Relaxed structures from a DFT study of the reaction SiHCl3(g) → SiHCl2* + Cl* (dissociative adsorption; SiHCl2 goes to the Ge atom and Cl to the Si atom) at the two atoms of one dimer (bare Si and bare Ge) on otherwise H-covered Si0.5Ge0.5(001)-2×1, strained to the lattice of Si (−2.0%)

They can include metastable forms and reference structures, such as a clean host or a free molecule. Learned potentials proposed many of the starting structures, and made any amorphous part.

A slab (Cl3Ge56H47Si57), relaxed in r2SCAN+rVV10 with the first 64 atoms held:
163
Lattice="15.3748 0 0 0 15.3748 0 0 0 27.5" pbc="T T F"
H 1.922 0.803 6.033
H 5.766 0.766 6
H 9.609 0.803 6.033
H 13.453 0.766 6
H 1.922 3.04 6.033
H 9.609 3.04 6.033
H 5.766 3.078 6
H 13.453 3.078 6
H 1.922 4.647 6.033
H 5.766 4.647 6.033
H 9.609 4.61 6
H 13.453 4.61 6
H 1.922 6.884 6.033
H 5.766 6.884 6.033
H 9.609 6.921 6
H 13.453 6.921 6
H 1.922 8.453 6
H 5.766 8.453 6
H 9.609 8.453 6
H 13.453 8.491 6.033
H 13.453 10.728 6.033
H 1.922 10.765 6
H 5.766 10.765 6
H 9.609 10.765 6
H 1.922 12.335 6.033
H 5.766 12.335 6.033
H 9.609 12.297 6
H 13.453 12.335 6.033
H 1.922 14.571 6.033
H 5.766 14.571 6.033
H 9.609 14.609 6
H 13.453 14.571 6.033
Si 1.922 1.922 7.018
Ge 5.766 1.922 7.018
Si 9.609 1.922 7.018
Ge 13.453 1.922 7.018
Si 1.922 5.766 7.018
Si 5.766 5.766 7.018
Ge 9.609 5.766 7.018
Ge 13.453 5.766 7.018
Ge 1.922 9.609 7.018
Ge 5.766 9.609 7.018
Ge 9.609 9.609 7.018
Si 13.453 9.609 7.018
Si 1.922 13.453 7.018
Si 5.766 13.453 7.018
Ge 9.609 13.453 7.018
Si 13.453 13.453 7.018
Si 0 1.922 8.424
Ge 3.844 1.922 8.424
Si 7.687 1.922 8.424
Ge 11.531 1.922 8.424
Ge 0 5.766 8.424
Si 3.844 5.766 8.424
Ge 7.687 5.766 8.424
Ge 11.531 5.766 8.424
Ge 0 9.609 8.424
Si 3.844 9.609 8.424
Si 7.687 9.609 8.424
Si 11.531 9.609 8.424
Ge 0 13.453 8.424
Ge 3.844 13.453 8.424
Si 7.687 13.453 8.424
Si 11.531 13.453 8.424
Si 7.683 0.002 9.783
Si 15.345 0.029 9.81
Ge 7.654 3.818 9.835
Si 11.581 3.843 9.826
Ge 15.321 3.814 9.84
Si 3.864 3.869 9.787
Si -0.001 7.688 9.82
Ge 3.846 7.691 9.819
Ge 7.682 7.715 9.848
Ge 11.549 7.719 9.845
Ge 3.851 11.499 9.836
Si 7.686 11.528 9.781
Si 11.538 11.53 9.778
Si 15.363 11.529 9.819
Ge 3.844 0 9.868
Ge 11.564 15.344 9.856
Si 1.895 7.713 11.149
Si 1.89 11.506 11.147
Si 9.609 11.534 11.103
Si 9.577 15.363 11.142
Si 1.871 0.02 11.155
Ge 1.952 3.825 11.158
Ge 9.643 3.815 11.166
Si 9.616 7.725 11.191
Si 13.495 0.001 11.285
Ge 5.715 3.844 11.306
Si 13.425 3.811 11.293
Ge 5.758 7.7 11.338
Ge 13.498 7.706 11.301
Ge 5.806 11.522 11.291
Ge 13.447 11.544 11.259
Ge 5.807 15.37 11.301
Si 9.59 13.441 12.446
Si 1.929 1.898 12.514
Si 9.602 1.875 12.5
Ge 1.917 5.797 12.523
Ge 9.626 5.789 12.537
Si 1.908 9.611 12.488
Si 9.597 9.647 12.484
Ge 1.902 13.448 12.487
Si 13.45 1.904 12.679
Ge 13.501 5.732 12.745
Si 13.497 9.631 12.716
Si 13.493 13.477 12.691
Ge 5.725 1.918 12.793
Ge 5.75 5.763 12.805
Ge 5.758 9.625 12.824
Ge 5.78 13.441 12.793
Ge 11.454 13.465 13.936
Ge 0.068 1.949 14.001
Si 3.684 1.904 14.048
Ge 11.452 1.913 13.994
Si 0.101 9.612 13.983
Si 3.675 9.602 14.033
Si 7.833 9.649 14.038
Ge 11.467 9.64 13.974
Si 0.068 13.421 14.009
Si 3.715 13.441 14.033
Si 7.848 13.431 14.011
Ge 7.808 1.889 14.062
Ge 11.482 5.719 14.099
Si 0.115 5.774 14.063
Ge 3.723 5.805 14.142
Ge 7.795 5.769 14.12
Si 0.636 11.515 15.239
Si 10.888 3.792 15.324
Si 0.65 3.862 15.295
Si 0.649 7.719 15.256
Ge 10.808 7.714 15.29
Si 3.047 7.753 15.324
Si 8.358 7.754 15.306
Ge 3.076 11.528 15.293
Si 8.429 11.552 15.272
Ge 10.857 11.559 15.293
Ge 0.638 15.342 15.295
Si 8.406 15.312 15.284
Ge 3.126 15.351 15.314
Ge 10.836 15.354 15.303
Ge 3.083 3.806 15.353
Ge 8.465 3.808 15.394
H 0.066 7.759 16.629
H 0.06 11.496 16.615
H 11.489 3.734 16.686
H 0.061 3.829 16.665
H 3.536 7.811 16.728
H 3.625 11.519 16.726
H 7.889 11.601 16.658
H 11.469 11.583 16.698
H 7.839 15.282 16.663
H 11.445 15.316 16.711
H 0.053 15.357 16.714
H 3.685 15.352 16.743
H 7.918 3.746 16.823
H 3.64 3.754 16.782
Cl 11.596 7.833 17.334
Si 7.309 7.791 17.401
Cl 6.048 9.419 17.506
Cl 6.128 6.11 17.581
H 8.182 7.838 18.591

A slab (Cl3Ge56H47Si57), relaxed in r2SCAN+rVV10 with the first 64 atoms held:
163
Lattice="15.3748 0 0 0 15.3748 0 0 0 27.5" pbc="T T F"
H 1.922 0.803 6.033
H 5.766 0.766 6
H 9.609 0.803 6.033
H 13.453 0.766 6
H 1.922 3.04 6.033
H 9.609 3.04 6.033
H 5.766 3.078 6
H 13.453 3.078 6
H 1.922 4.647 6.033
H 5.766 4.647 6.033
H 9.609 4.61 6
H 13.453 4.61 6
H 1.922 6.884 6.033
H 5.766 6.884 6.033
H 9.609 6.921 6
H 13.453 6.921 6
H 1.922 8.453 6
H 5.766 8.453 6
H 9.609 8.453 6
H 13.453 8.491 6.033
H 13.453 10.728 6.033
H 1.922 10.765 6
H 5.766 10.765 6
H 9.609 10.765 6
H 1.922 12.335 6.033
H 5.766 12.335 6.033
H 9.609 12.297 6
H 13.453 12.335 6.033
H 1.922 14.571 6.033
H 5.766 14.571 6.033
H 9.609 14.609 6
H 13.453 14.571 6.033
Si 1.922 1.922 7.018
Ge 5.766 1.922 7.018
Si 9.609 1.922 7.018
Ge 13.453 1.922 7.018
Si 1.922 5.766 7.018
Si 5.766 5.766 7.018
Ge 9.609 5.766 7.018
Ge 13.453 5.766 7.018
Ge 1.922 9.609 7.018
Ge 5.766 9.609 7.018
Ge 9.609 9.609 7.018
Si 13.453 9.609 7.018
Si 1.922 13.453 7.018
Si 5.766 13.453 7.018
Ge 9.609 13.453 7.018
Si 13.453 13.453 7.018
Si 0 1.922 8.424
Ge 3.844 1.922 8.424
Si 7.687 1.922 8.424
Ge 11.531 1.922 8.424
Ge 0 5.766 8.424
Si 3.844 5.766 8.424
Ge 7.687 5.766 8.424
Ge 11.531 5.766 8.424
Ge 0 9.609 8.424
Si 3.844 9.609 8.424
Si 7.687 9.609 8.424
Si 11.531 9.609 8.424
Ge 0 13.453 8.424
Ge 3.844 13.453 8.424
Si 7.687 13.453 8.424
Si 11.531 13.453 8.424
Si 7.685 0.002 9.784
Si 15.345 0.028 9.809
Ge 7.648 3.818 9.834
Si 11.571 3.845 9.832
Ge 15.313 3.814 9.841
Si 3.863 3.87 9.79
Ge 3.844 7.689 9.816
Ge 7.689 7.714 9.844
Ge 11.558 7.717 9.844
Si 15.37 7.688 9.819
Ge 3.854 11.499 9.838
Si 7.689 11.529 9.78
Si 11.542 11.533 9.773
Si 15.359 11.529 9.819
Ge 3.846 0 9.871
Ge 11.563 15.344 9.858
Si 1.895 7.711 11.145
Si 1.889 11.508 11.141
Si 9.614 11.546 11.094
Si 9.576 15.366 11.148
Si 1.871 0.018 11.155
Ge 1.947 3.821 11.154
Ge 9.625 3.823 11.176
Si 9.621 7.732 11.187
Ge 5.717 3.843 11.314
Si 13.416 3.814 11.296
Ge 5.762 7.696 11.326
Ge 13.505 7.702 11.308
Ge 5.812 11.521 11.294
Ge 13.444 11.538 11.262
Ge 5.811 15.369 11.305
Si 13.496 15.373 11.285
Si 1.927 1.896 12.513
Si 9.601 1.879 12.505
Ge 1.918 5.794 12.519
Si 1.905 9.612 12.478
Si 9.648 9.658 12.468
Ge 1.903 13.446 12.488
Si 9.591 13.442 12.452
Ge 9.659 5.81 12.559
Si 13.447 1.902 12.674
Si 13.475 9.63 12.722
Si 13.491 13.474 12.69
Ge 5.729 1.917 12.802
Ge 13.473 5.727 12.756
Ge 5.76 5.774 12.808
Ge 5.77 9.608 12.816
Ge 5.786 13.439 12.799
Ge 11.455 13.455 13.943
Ge 0.064 1.946 13.998
Si 3.682 1.9 14.047
Ge 11.455 1.922 13.994
Si 0.104 5.767 14.046
Ge 11.466 9.528 14.019
Si 0.092 9.615 13.966
Si 3.677 9.602 14.018
Si 7.862 9.644 14.014
Si 0.067 13.417 14.008
Si 3.718 13.44 14.033
Si 7.852 13.415 14.024
Ge 7.812 1.885 14.076
Ge 3.724 5.799 14.142
Ge 7.781 5.766 14.185
Ge 11.483 5.836 14.154
Si 8.846 7.731 14.927
Si 0.626 7.717 15.232
Si 0.637 11.508 15.234
Si 10.936 3.834 15.299
Si 0.644 3.864 15.289
Si 3.016 7.754 15.293
Ge 3.079 11.523 15.288
Si 8.456 11.526 15.27
Ge 10.889 11.516 15.271
Ge 0.635 15.339 15.293
Ge 3.123 15.348 15.315
Si 8.414 15.302 15.292
Ge 10.845 15.355 15.303
Ge 3.076 3.8 15.351
Ge 8.512 3.798 15.405
Ge 11.132 7.737 15.723
H 5.837 8.705 16.331
H 0.061 7.758 16.613
H 0.067 11.485 16.613
H 7.863 11.513 16.64
H 11.507 3.74 16.675
H 0.058 3.833 16.66
H 3.469 7.836 16.712
H 3.639 11.496 16.717
H 11.464 11.573 16.695
H 7.852 15.275 16.674
H 11.451 15.32 16.713
H 0.052 15.355 16.714
H 3.683 15.351 16.744
H 3.631 3.746 16.781
H 7.941 3.78 16.829
Cl 5.787 6.12 17.627
Si 6.122 8.123 17.649
Cl 8.098 8.428 18.054
Cl 5.003 9.016 19.081

A slab (Cl3Ge56H47Si57), relaxed in r2SCAN+rVV10 with the first 64 atoms held:
163
Lattice="15.3748 0 0 0 15.3748 0 0 0 27.5" pbc="T T F"
H 1.922 0.803 6.033
H 5.766 0.766 6
H 9.609 0.803 6.033
H 13.453 0.766 6
H 1.922 3.04 6.033
H 9.609 3.04 6.033
H 5.766 3.078 6
H 13.453 3.078 6
H 1.922 4.647 6.033
H 5.766 4.647 6.033
H 9.609 4.61 6
H 13.453 4.61 6
H 1.922 6.884 6.033
H 5.766 6.884 6.033
H 9.609 6.921 6
H 13.453 6.921 6
H 1.922 8.453 6
H 5.766 8.453 6
H 9.609 8.453 6
H 13.453 8.491 6.033
H 13.453 10.728 6.033
H 1.922 10.765 6
H 5.766 10.765 6
H 9.609 10.765 6
H 1.922 12.335 6.033
H 5.766 12.335 6.033
H 9.609 12.297 6
H 13.453 12.335 6.033
H 1.922 14.571 6.033
H 5.766 14.571 6.033
H 9.609 14.609 6
H 13.453 14.571 6.033
Si 1.922 1.922 7.018
Ge 5.766 1.922 7.018
Si 9.609 1.922 7.018
Ge 13.453 1.922 7.018
Si 1.922 5.766 7.018
Si 5.766 5.766 7.018
Ge 9.609 5.766 7.018
Ge 13.453 5.766 7.018
Ge 1.922 9.609 7.018
Ge 5.766 9.609 7.018
Ge 9.609 9.609 7.018
Si 13.453 9.609 7.018
Si 1.922 13.453 7.018
Si 5.766 13.453 7.018
Ge 9.609 13.453 7.018
Si 13.453 13.453 7.018
Si 0 1.922 8.424
Ge 3.844 1.922 8.424
Si 7.687 1.922 8.424
Ge 11.531 1.922 8.424
Ge 0 5.766 8.424
Si 3.844 5.766 8.424
Ge 7.687 5.766 8.424
Ge 11.531 5.766 8.424
Ge 0 9.609 8.424
Si 3.844 9.609 8.424
Si 7.687 9.609 8.424
Si 11.531 9.609 8.424
Ge 0 13.453 8.424
Ge 3.844 13.453 8.424
Si 7.687 13.453 8.424
Si 11.531 13.453 8.424
Si 7.685 0.002 9.783
Si 15.344 0.028 9.809
Ge 7.653 3.817 9.832
Si 11.578 3.844 9.831
Ge 15.311 3.815 9.844
Si 3.861 3.869 9.788
Ge 3.842 7.69 9.814
Ge 7.69 7.714 9.843
Ge 11.559 7.718 9.845
Si 15.367 7.688 9.82
Ge 3.85 11.499 9.836
Si 7.691 11.529 9.779
Si 11.545 11.532 9.776
Si 15.356 11.527 9.823
Ge 3.844 0 9.87
Ge 11.563 15.344 9.859
Si 1.893 7.713 11.144
Si 1.888 11.506 11.144
Si 9.617 11.542 11.096
Si 9.575 15.365 11.149
Si 1.87 0.019 11.154
Ge 1.946 3.822 11.154
Ge 9.634 3.817 11.17
Si 9.622 7.729 11.185
Si 13.495 0 11.287
Ge 5.717 3.839 11.303
Si 13.417 3.822 11.307
Ge 5.761 7.699 11.318
Ge 13.503 7.703 11.315
Ge 5.81 11.526 11.286
Ge 13.443 11.531 11.274
Ge 5.81 15.37 11.301
Si 1.926 1.897 12.513
Si 9.6 1.879 12.506
Ge 1.913 5.796 12.518
Ge 9.664 5.8 12.543
Si 1.906 9.61 12.483
Si 9.645 9.653 12.47
Ge 1.901 13.447 12.487
Si 9.59 13.441 12.451
Si 13.446 1.905 12.679
Si 13.473 9.621 12.744
Si 13.49 13.474 12.692
Ge 5.728 1.918 12.797
Ge 13.471 5.738 12.777
Ge 5.756 5.77 12.787
Ge 5.764 9.615 12.804
Ge 5.782 13.441 12.793
Ge 11.453 13.459 13.943
Ge 0.065 1.949 14.001
Si 3.684 1.901 14.044
Ge 11.452 1.926 13.999
Ge 11.451 9.518 14.038
Si 0.102 9.607 13.982
Si 3.684 9.604 14.015
Si 7.851 9.652 13.998
Si 0.067 13.418 14.01
Si 3.717 13.442 14.03
Si 7.846 13.423 14.018
Ge 7.808 1.89 14.075
Si 0.114 5.778 14.062
Ge 3.729 5.799 14.124
Ge 7.786 5.76 14.134
Ge 11.464 5.843 14.164
Si 8.769 7.736 14.954
Si 0.642 11.51 15.236
Ge 3.085 3.805 15.344
Si 10.922 3.836 15.303
Si 0.652 3.866 15.291
Si 0.675 7.718 15.257
Si 3.077 7.753 15.309
Ge 3.083 11.525 15.284
Si 8.445 11.532 15.259
Ge 10.88 11.52 15.269
Ge 0.637 15.341 15.294
Ge 3.125 15.349 15.313
Si 8.409 15.306 15.291
Ge 10.84 15.357 15.305
Ge 8.496 3.811 15.398
Ge 11.074 7.732 15.745
H 0.103 7.758 16.635
H 0.076 11.492 16.616
H 7.85 11.517 16.63
H 11.487 3.742 16.681
H 0.073 3.832 16.665
H 3.606 7.818 16.703
H 3.643 11.503 16.714
H 11.444 11.581 16.699
H 7.844 15.276 16.671
H 11.443 15.318 16.716
H 0.057 15.356 16.716
H 3.687 15.351 16.741
H 3.648 3.762 16.772
H 7.914 3.809 16.819
Cl 7.215 7.986 17.399
H 9.525 9.677 17.757
Si 8.585 8.946 18.61
Cl 9.541 7.554 19.718
Cl 7.561 10.222 19.803
